Relaxed structures: Ge/ZnS0.25Se0.625Te0.125 on Ge(110)

Each layer is strained to the substrate's lattice, and an alloy is one quasirandom cell.

A superlattice of the two layers (Ge64S8Se20Te4Zn32), relaxed in r2SCAN:
128
Lattice="7.9903 0 0 0 11.3 0 0 0 31.8811" pbc="T T T"
Ge 1.986 4.258 0.918
Ge 5.997 4.253 0.937
Ge 1.998 9.948 0.93
Ge 5.987 9.949 0.924
Ge 7.988 0.057 1.031
Ge 3.992 0.039 1.113
Ge 3.994 5.651 1.07
Ge 7.985 5.657 1.102
Ge 3.991 1.586 3.003
Ge 7.986 1.587 2.964
Ge 1.994 2.994 3.005
Ge 5.987 2.994 3.016
Ge 3.991 7.227 2.96
Ge 7.985 7.229 2.984
Ge 1.988 8.644 2.991
Ge 5.993 8.646 2.99
Ge 3.989 0.144 4.98
Ge 7.987 0.142 4.957
Ge 1.994 4.391 5.007
Ge 5.988 4.392 5.006
Ge 3.991 5.807 4.968
Ge 7.986 5.801 4.98
Ge 1.994 10.03 4.997
Ge 5.987 10.031 5.002
Ge 3.99 1.561 6.972
Ge 7.988 1.561 6.963
Ge 1.994 2.977 7.004
Ge 5.989 2.972 6.987
Ge 3.989 7.216 6.972
Ge 7.988 7.216 6.977
Ge 1.992 8.627 6.993
Ge 5.99 8.625 7.002
Ge 3.991 0.146 8.961
Ge 7.988 0.153 8.97
Ge 1.992 4.388 9.008
Ge 5.993 4.392 8.971
Ge 3.993 5.8 8.968
Ge 7.987 5.804 8.972
Ge 1.992 10.036 8.987
Ge 5.992 10.038 9
Ge 4.001 1.569 10.939
Ge 7.982 1.564 10.973
Ge 1.997 2.968 11.01
Ge 5.992 2.984 10.959
Ge 3.998 7.21 10.967
Ge 7.984 7.205 10.976
Ge 1.994 8.613 10.979
Ge 5.993 8.63 11.006
Ge 3.989 0.186 12.936
Ge 2.004 10.078 12.94
Ge 0.006 0.168 12.983
Ge 2.005 4.406 13.008
Ge 5.987 4.397 12.952
Ge 0 5.802 12.978
Ge 3.997 5.824 12.978
Ge 5.986 10.059 13.008
Ge 5.994 2.805 14.801
Ge 1.994 8.541 14.826
Ge 1.994 2.889 14.946
Ge 6.002 8.475 14.896
Ge 3.983 1.441 15.019
Ge 0.039 7.122 15.028
Ge 0.011 1.455 15.064
Ge 3.96 7.119 15.051
Zn 4.013 11.158 16.811
Zn 3.804 5.648 16.939
Zn 0.005 0.039 17.005
S 1.953 4.154 17.003
Te 6.016 4.221 17.01
Zn 0.17 5.744 16.974
Se 1.968 9.771 16.989
Se 6.04 9.759 17.02
Zn 1.858 2.745 18.918
S 0.041 1.259 19.049
Te 3.975 1.258 18.983
Zn 6.156 2.612 19.047
S 0.031 6.929 19.019
Se 3.978 6.933 19.032
Zn 6.069 8.249 18.987
Zn 1.937 8.29 18.985
Zn 0.017 5.569 20.927
Se 1.947 9.744 20.946
Se 1.96 4.098 20.963
Se 6.038 4.109 20.959
Zn 3.985 5.473 20.985
Se 6.047 9.74 20.956
Zn 0.023 11.25 21.003
Zn 3.983 11.05 21.054
Zn 6.075 2.562 22.86
Se 0.025 6.926 22.948
Zn 1.979 8.346 22.922
Zn 6.016 8.311 22.941
S 0.035 1.264 22.962
Se 3.974 1.27 22.954
Zn 1.925 2.691 22.989
Se 3.974 6.931 22.957
S 1.949 4.108 24.895
Te 6.023 4.106 24.927
Zn 3.839 5.501 24.946
Se 1.957 9.747 24.914
Se 6.053 9.738 24.912
Zn 4.011 11.063 24.869
Zn 0.008 11.254 24.933
Zn 0.138 5.594 24.985
Zn 1.851 2.761 26.814
S 0.041 1.257 26.919
S 0.027 6.937 26.914
Se 3.971 6.941 26.925
Zn 1.928 8.316 26.904
Zn 6.066 8.271 26.879
Te 3.966 1.263 26.961
Zn 6.153 2.618 27.016
Se 1.946 4.103 28.846
Zn 0.009 5.576 28.834
Se 6.043 4.113 28.919
Zn 3.986 5.449 28.874
Se 1.934 9.714 28.894
Se 6.051 9.726 28.851
Zn 0.016 11.236 28.889
Zn 3.98 11.007 29.012
S 7.989 1.3 30.849
Se 3.997 6.961 30.841
Se 3.994 1.316 30.881
Zn 1.91 2.75 30.931
Se 7.985 6.971 30.876
Zn 6.002 8.45 30.946
Zn 6.077 2.738 30.968
Zn 1.986 8.429 30.972
